Relaxed crystal structures

Nb6C (P-3m1), relaxed in r2SCAN:
{"group": "P-3m1", "cell": {"a": 3.005, "c": 15.091}, "sites": [["Nb", "2d", "1/3", "2/3", 0.0854], ["Nb", "2d", "1/3", "2/3", 0.4177], ["Nb", "2d", "1/3", "2/3", 0.7479], ["C", "1a", 0, 0, 0]]}

Nb6C (P4/mmm), relaxed in r2SCAN:
{"group": "P4/mmm", "cell": {"a": 3.275, "c": 10.694}, "sites": [["Nb", "1a", 0, 0, 0], ["Nb", "2h", 0.5, 0.5, 0.1956], ["Nb", "2g", 0, 0, 0.3451], ["Nb", "1d", 0.5, 0.5, 0.5], ["C", "1c", 0.5, 0.5, 0]]}

Nb6C (P-1), relaxed in r2SCAN:
{"group": "P-1", "cell": {"a": 8.738, "b": 5.475, "c": 4.906, "alpha": 93.46, "beta": 87.63, "gamma": 81.8}, "sites": [["Nb", "2i", 0.0631, 0.584, 0.2664], ["Nb", "2i", 0.125, 0.8695, 0.7876], ["Nb", "2i", 0.2333, 0.0811, 0.3046], ["Nb", "2i", 0.2926, 0.3505, 0.7807], ["Nb", "2i", 0.3819, 0.6072, 0.2607], ["Nb", "2i", 0.4572, 0.8637, 0.7529], ["C", "2i", 0.088, 0.238, 0.0069]]}

Nb6C (P-1), relaxed in r2SCAN:
{"group": "P-1", "cell": {"a": 47.372, "b": 5.462, "c": 4.895, "alpha": 90.48, "beta": 89.59, "gamma": 85.42}, "sites": [["Nb", "2i", -0.0001, 0.3375, 0.2516], ["Nb", "2i", 0.0336, 0.8092, 0.2484], ["Nb", "2i", 0.0338, 0.1463, 0.7462], ["Nb", "2i", 0.0657, 0.2878, 0.2496], ["Nb", "2i", 0.0663, 0.6238, 0.7475], ["Nb", "2i", 0.0991, 0.7724, 0.2491], ["Nb", "2i", 0.1005, 0.0917, 0.7418], ["Nb", "2i", 0.1316, 0.2509, 0.2387], ["Nb", "2i", 0.1345, 0.577, 0.7465], ["Nb", "2i", 0.1626, 0.7331, 0.2727], ["Nb", "2i", 0.1689, 0.0559, 0.7733], ["Nb", "2i", 0.1942, 0.2562, 0.3076], ["Nb", "2i", 0.2022, 0.5403, 0.7869], ["Nb", "2i", 0.22, 0.8008, 0.2777], ["Nb", "2i", 0.2339, 0.0663, 0.7791], ["Nb", "2i", 0.2493, 0.3412, 0.2771], ["Nb", "2i", 0.2632, 0.6056, 0.772], ["Nb", "2i", 0.2769, 0.8725, 0.269], ["Nb", "2i", 0.2917, 0.1393, 0.768], ["Nb", "2i", 0.306, 0.4054, 0.2665], ["Nb", "2i", 0.3204, 0.6717, 0.765], ["Nb", "2i", 0.3348, 0.937, 0.2629], ["Nb", "2i", 0.3491, 0.2024, 0.7626], ["Nb", "2i", 0.3637, 0.4692, 0.261], ["Nb", "2i", 0.3778, 0.7361, 0.7597], ["Nb", "2i", 0.3922, 0.0023, 0.2578], ["Nb", "2i", 0.4066, 0.2698, 0.757], ["Nb", "2i", 0.4211, 0.5364, 0.256], ["Nb", "2i", 0.4354, 0.8031, 0.7551], ["Nb", "2i", 0.4497, 0.0694, 0.2539], ["Nb", "2i", 0.4641, 0.3355, 0.7529], ["Nb", "2i", 0.4784, 0.6018, 0.2519], ["Nb", "2i", 0.4928, 0.8671, 0.7507], ["C", "1b", 0, 0, 0.5], ["C", "2i", 0.0332, 0.4773, -0.0019], ["C", "2i", 0.0666, 0.959, -0.0063], ["C", "2i", 0.0997, 0.4349, 0.5], ["C", "2i", 0.1328, 0.914, -0.0061], ["C", "2i", 0.1658, 0.4057, 0.0039]]}

Nb6C (P21/m), relaxed in r2SCAN:
{"group": "P2_1/m", "cell": {"a": 72.917, "b": 3.201, "c": 4.91, "beta": 89.39}, "sites": [["Nb", "2e", 0.0066, 0.25, 0.2463], ["Nb", "2e", 0.044, 0.75, 0.2342], ["Nb", "2e", 0.0307, 0.25, 0.7367], ["Nb", "2e", 0.081, 0.25, 0.2365], ["Nb", "2e", 0.0682, 0.75, 0.7351], ["Nb", "2e", 0.1178, 0.75, 0.2329], ["Nb", "2e", 0.1056, 0.25, 0.7329], ["Nb", "2e", 0.1537, 0.25, 0.2519], ["Nb", "2e", 0.144, 0.75, 0.7452], ["Nb", "2e", 0.188, 0.75, 0.316], ["Nb", "2e", 0.1822, 0.25, 0.796], ["Nb", "2e", 0.2178, 0.25, 0.2952], ["Nb", "2e", 0.2175, 0.75, 0.795], ["Nb", "2e", 0.2486, 0.75, 0.2887], ["Nb", "2e", 0.2491, 0.25, 0.789], ["Nb", "2e", 0.2804, 0.25, 0.2828], ["Nb", "2e", 0.2803, 0.75, 0.7831], ["Nb", "2e", 0.3118, 0.75, 0.2785], ["Nb", "2e", 0.3116, 0.25, 0.7786], ["Nb", "2e", 0.343, 0.25, 0.2738], ["Nb", "2e", 0.3431, 0.75, 0.7739], ["Nb", "2e", 0.3744, 0.75, 0.2694], ["Nb", "2e", 0.3745, 0.25, 0.7695], ["Nb", "2e", 0.4059, 0.25, 0.2646], ["Nb", "2e", 0.4058, 0.75, 0.7646], ["Nb", "2e", 0.4372, 0.75, 0.2599], ["Nb", "2e", 0.4372, 0.25, 0.7598], ["Nb", "2e", 0.4686, 0.25, 0.255], ["Nb", "2e", 0.4686, 0.75, 0.755], ["Nb", "2e", 0.5, 0.75, 0.25], ["C", "2e", 0.0185, 0.75, -0.0091], ["C", "2e", 0.0561, 0.25, 0.4852], ["C", "2e", 0.0929, 0.75, 0.4881], ["C", "2e", 0.1303, 0.25, -0.0175], ["C", "2e", 0.1668, 0.75, 0.0112]]}

Nb6C (C2/m), relaxed in r2SCAN:
{"group": "C2/m", "cell": {"a": 4.913, "b": 9.631, "c": 4.96, "beta": 95.44}, "sites": [["Nb", "4i", 0.2869, 0, 0.7122], ["Nb", "8j", 0.238, 0.1638, 0.2358], ["C", "2a", 0, 0, 0]]}

Nb6C (P-1), relaxed in r2SCAN:
{"group": "P-1", "cell": {"a": 43.414, "b": 5.454, "c": 4.897, "alpha": 90.54, "beta": 89.67, "gamma": 81.96}, "sites": [["Nb", "2i", 0.0173, 0.5588, 0.2558], ["Nb", "2i", 0.0179, 0.9029, 0.7452], ["Nb", "2i", 0.055, 0.0182, 0.2429], ["Nb", "2i", 0.0558, 0.3633, 0.753], ["Nb", "2i", 0.0903, 0.4818, 0.237], ["Nb", "2i", 0.0915, 0.8244, 0.7424], ["Nb", "2i", 0.127, 0.9504, 0.2391], ["Nb", "2i", 0.1297, 0.2843, 0.738], ["Nb", "2i", 0.1606, 0.4211, 0.2663], ["Nb", "2i", 0.1672, 0.7416, 0.7671], ["Nb", "2i", 0.1953, 0.9286, 0.3017], ["Nb", "2i", 0.204, 0.2066, 0.7821], ["Nb", "2i", 0.2237, 0.459, 0.2729], ["Nb", "2i", 0.239, 0.7172, 0.774], ["Nb", "2i", 0.2559, 0.9838, 0.2723], ["Nb", "2i", 0.2711, 0.2419, 0.7674], ["Nb", "2i", 0.2863, 0.5017, 0.2642], ["Nb", "2i", 0.3025, 0.7605, 0.7635], ["Nb", "2i", 0.3183, 0.0196, 0.2622], ["Nb", "2i", 0.3341, 0.2784, 0.7605], ["Nb", "2i", 0.3499, 0.5371, 0.2583], ["Nb", "2i", 0.3656, 0.7958, 0.758], ["Nb", "2i", 0.3817, 0.0552, 0.2571], ["Nb", "2i", 0.3971, 0.3152, 0.756], ["Nb", "2i", 0.4131, 0.5737, 0.2546], ["Nb", "2i", 0.4288, 0.8336, 0.7541], ["Nb", "2i", 0.4447, 0.0922, 0.2533], ["Nb", "2i", 0.4605, 0.3515, 0.7524], ["Nb", "2i", 0.4762, 0.611, 0.2514], ["Nb", "2i", 0.4922, 0.8697, 0.7503], ["C", "2i", 0.0178, 0.2321, -0.0013], ["C", "2i", 0.0552, 0.6908, 0.4975], ["C", "2i", 0.0907, 0.1571, 0.4947], ["C", "2i", 0.1278, 0.6195, 0.9885], ["C", "2i", 0.1636, 0.0923, -0.0024]]}

Nb6C (C2/m), relaxed in r2SCAN:
{"group": "C2/m", "cell": {"a": 160.612, "b": 3.197, "c": 4.91, "beta": 89.78}, "sites": [["Nb", "4i", 0.0115, 0, 0.2513], ["Nb", "4i", 0.0054, 0.5, 0.7548], ["Nb", "4i", 0.0284, 0.5, 0.2394], ["Nb", "4i", 0.0225, 0, 0.7455], ["Nb", "4i", 0.0453, 0, 0.2311], ["Nb", "4i", 0.0394, 0.5, 0.7322], ["Nb", "4i", 0.0621, 0.5, 0.2335], ["Nb", "4i", 0.0565, 0, 0.7326], ["Nb", "4i", 0.0787, 0, 0.2279], ["Nb", "4i", 0.0737, 0.5, 0.7225], ["Nb", "4i", 0.094, 0.5, 0.2886], ["Nb", "4i", 0.0909, 0, 0.7673], ["Nb", "4i", 0.1075, 0, 0.2696], ["Nb", "4i", 0.1073, 0.5, 0.7696], ["Nb", "4i", 0.1214, 0.5, 0.267], ["Nb", "4i", 0.1217, 0, 0.7675], ["Nb", "4i", 0.1359, 0, 0.2637], ["Nb", "4i", 0.1358, 0.5, 0.764], ["Nb", "4i", 0.1502, 0.5, 0.2623], ["Nb", "4i", 0.1501, 0, 0.7625], ["Nb", "4i", 0.1643, 0, 0.2602], ["Nb", "4i", 0.1644, 0.5, 0.7603], ["Nb", "4i", 0.1786, 0.5, 0.2587], ["Nb", "4i", 0.1787, 0, 0.7588], ["Nb", "4i", 0.1929, 0, 0.257], ["Nb", "4i", 0.1929, 0.5, 0.757], ["Nb", "4i", 0.2072, 0.5, 0.2555], ["Nb", "4i", 0.2072, 0, 0.7555], ["Nb", "4i", 0.2215, 0, 0.2537], ["Nb", "4i", 0.2215, 0.5, 0.7537], ["Nb", "4i", 0.2357, 0.5, 0.2519], ["Nb", "4i", 0.2357, 0, 0.7519], ["Nb", "4i", 0.25, 0, 0.25], ["C", "2c", 0, 0, 0.5], ["C", "4i", 0.017, 0.5, -0.0007], ["C", "4i", 0.0338, 0, -0.0156], ["C", "4i", 0.0509, 0.5, 0.4825], ["C", "4i", 0.0675, 0, 0.484], ["C", "4i", 0.0843, 0.5, -0.0158]]}

Nb6C (P-1), no spin, relaxed in r2SCAN:
{"group": "P-1", "cell": {"a": 78.335, "b": 3.024, "c": 4.875, "alpha": 89.73, "beta": 90.02, "gamma": 87.91}, "sites": [["Nb", "2i", 0.0067, 0.2426, 0.2477], ["Nb", "2i", 0.0423, 0.7119, 0.2285], ["Nb", "2i", 0.0287, 0.2247, 0.7285], ["Nb", "2i", 0.0777, 0.1781, 0.2529], ["Nb", "2i", 0.0644, 0.6882, 0.7482], ["Nb", "2i", 0.1134, 0.6425, 0.2724], ["Nb", "2i", 0.0998, 0.154, 0.7722], ["Nb", "2i", 0.1489, 0.1069, 0.246], ["Nb", "2i", 0.1353, 0.6242, 0.7531], ["Nb", "2i", 0.1849, 0.5466, 0.2173], ["Nb", "2i", 0.1701, 0.1051, 0.7168], ["Nb", "2i", 0.2185, 0.1725, 0.2305], ["Nb", "2i", 0.2032, -0.1557, 0.7244], ["Nb", "2i", 0.2507, 0.857, 0.2374], ["Nb", "2i", 0.2346, 0.5155, 0.7362], ["Nb", "2i", 0.2829, 0.5167, 0.2426], ["Nb", "2i", 0.2671, 0.1866, 0.7401], ["Nb", "2i", 0.3152, 0.1813, 0.2421], ["Nb", "2i", 0.299, 0.847, 0.7423], ["Nb", "2i", 0.3473, 0.8451, 0.2438], ["Nb", "2i", 0.3312, 0.5144, 0.7431], ["Nb", "2i", 0.3794, 0.5093, 0.2443], ["Nb", "2i", 0.3634, 0.1759, 0.7442], ["Nb", "2i", 0.4116, 0.1716, 0.2458], ["Nb", "2i", 0.3955, 0.841, 0.7447], ["Nb", "2i", 0.4437, 0.8368, 0.2467], ["Nb", "2i", 0.4277, 0.5042, 0.7463], ["Nb", "2i", 0.4759, 0.5015, 0.2492], ["Nb", "2i", 0.4598, 0.1686, 0.7479], ["Nb", "2i", 0.508, 0.1657, 0.2501], ["C", "2i", 0.0176, 0.7338, -0.0128], ["C", "2i", 0.0534, 0.2001, 0.4874], ["C", "2i", 0.0887, 0.6659, 0.5135], ["C", "2i", 0.1245, 0.1338, 0.0139], ["C", "2i", 0.16, 0.6065, -0.0137]]}

Nb6C (P-1), relaxed in r2SCAN:
{"group": "P-1", "cell": {"a": 15.825, "b": 3.012, "c": 4.862, "alpha": 88.3, "beta": 90.35, "gamma": 91.83}, "sites": [["Nb", "2i", 0.0349, 0.245, 0.2452], ["Nb", "2i", 0.2134, 0.7591, 0.2162], ["Nb", "2i", 0.1379, 0.3027, 0.7159], ["Nb", "2i", 0.3787, 0.4425, 0.237], ["Nb", "2i", 0.3031, 0.0904, 0.7255], ["Nb", "2i", 0.5401, 0.1864, 0.2528], ["C", "2i", 0.0887, 0.7741, 0.9853]]}

Nb6C (P21/m), relaxed in r2SCAN:
{"group": "P2_1/m", "cell": {"a": 7.641, "b": 3.254, "c": 18.585, "beta": 98.69}, "sites": [["Nb", "2e", 0.0071, 0.25, 0.3611], ["Nb", "2e", 0.1258, 0.25, 0.7571], ["Nb", "2e", 0.1477, 0.25, 0.2019], ["Nb", "2e", 0.281, 0.25, 0.6], ["Nb", "2e", 0.3449, 0.25, 0.0243], ["Nb", "2e", 0.4305, 0.25, 0.4416], ["Nb", "2e", 0.5779, 0.25, 0.8282], ["Nb", "2e", 0.5863, 0.25, 0.2837], ["Nb", "2e", 0.7056, 0.25, 0.6772], ["Nb", "2e", 0.7116, 0.25, 0.1179], ["Nb", "2e", 0.8574, 0.25, 0.5198], ["Nb", "2e", 0.9824, 0.25, 0.9294], ["C", "2e", 0.4662, 0.25, 0.9276], ["C", "2e", 0.845, 0.25, 0.0227]]}

Nb6C (P21/m), no spin, relaxed in r2SCAN:
{"group": "P2_1/m", "cell": {"a": 7.618, "b": 3.249, "c": 37.103, "beta": 98.93}, "sites": [["Nb", "2e", 0.3467, 0.25, 0.0127], ["Nb", "2e", 0.0315, 0.75, 0.0379], ["Nb", "2e", 0.7175, 0.25, 0.0613], ["Nb", "2e", 0.3898, 0.75, 0.085], ["Nb", "2e", 0.0763, 0.25, 0.1094], ["Nb", "2e", 0.7851, 0.75, 0.136], ["Nb", "2e", 0.5153, 0.25, 0.1525], ["Nb", "2e", 0.243, 0.75, 0.1723], ["Nb", "2e", 0.9557, 0.25, 0.1926], ["Nb", "2e", 0.6653, 0.75, 0.2125], ["Nb", "2e", 0.3791, 0.25, 0.232], ["Nb", "2e", 0.0913, 0.75, 0.2515], ["Nb", "2e", 0.8048, 0.25, 0.2722], ["Nb", "2e", 0.5181, 0.75, 0.2918], ["Nb", "2e", 0.232, 0.25, 0.3114], ["Nb", "2e", 0.9442, 0.75, 0.3313], ["Nb", "2e", 0.6556, 0.25, 0.3514], ["Nb", "2e", 0.3682, 0.75, 0.371], ["Nb", "2e", 0.0808, 0.25, 0.3907], ["Nb", "2e", 0.7936, 0.75, 0.4107], ["Nb", "2e", 0.5061, 0.25, 0.4306], ["Nb", "2e", 0.2185, 0.75, 0.4504], ["Nb", "2e", 0.9309, 0.25, 0.4702], ["Nb", "2e", 0.6435, 0.75, 0.4901], ["C", "2e", 0.8412, 0.25, 0.013], ["C", "2e", 0.5272, 0.75, 0.0383], ["C", "2e", 0.2165, 0.25, 0.0626], ["C", "2e", 0.9022, 0.75, 0.0865]]}
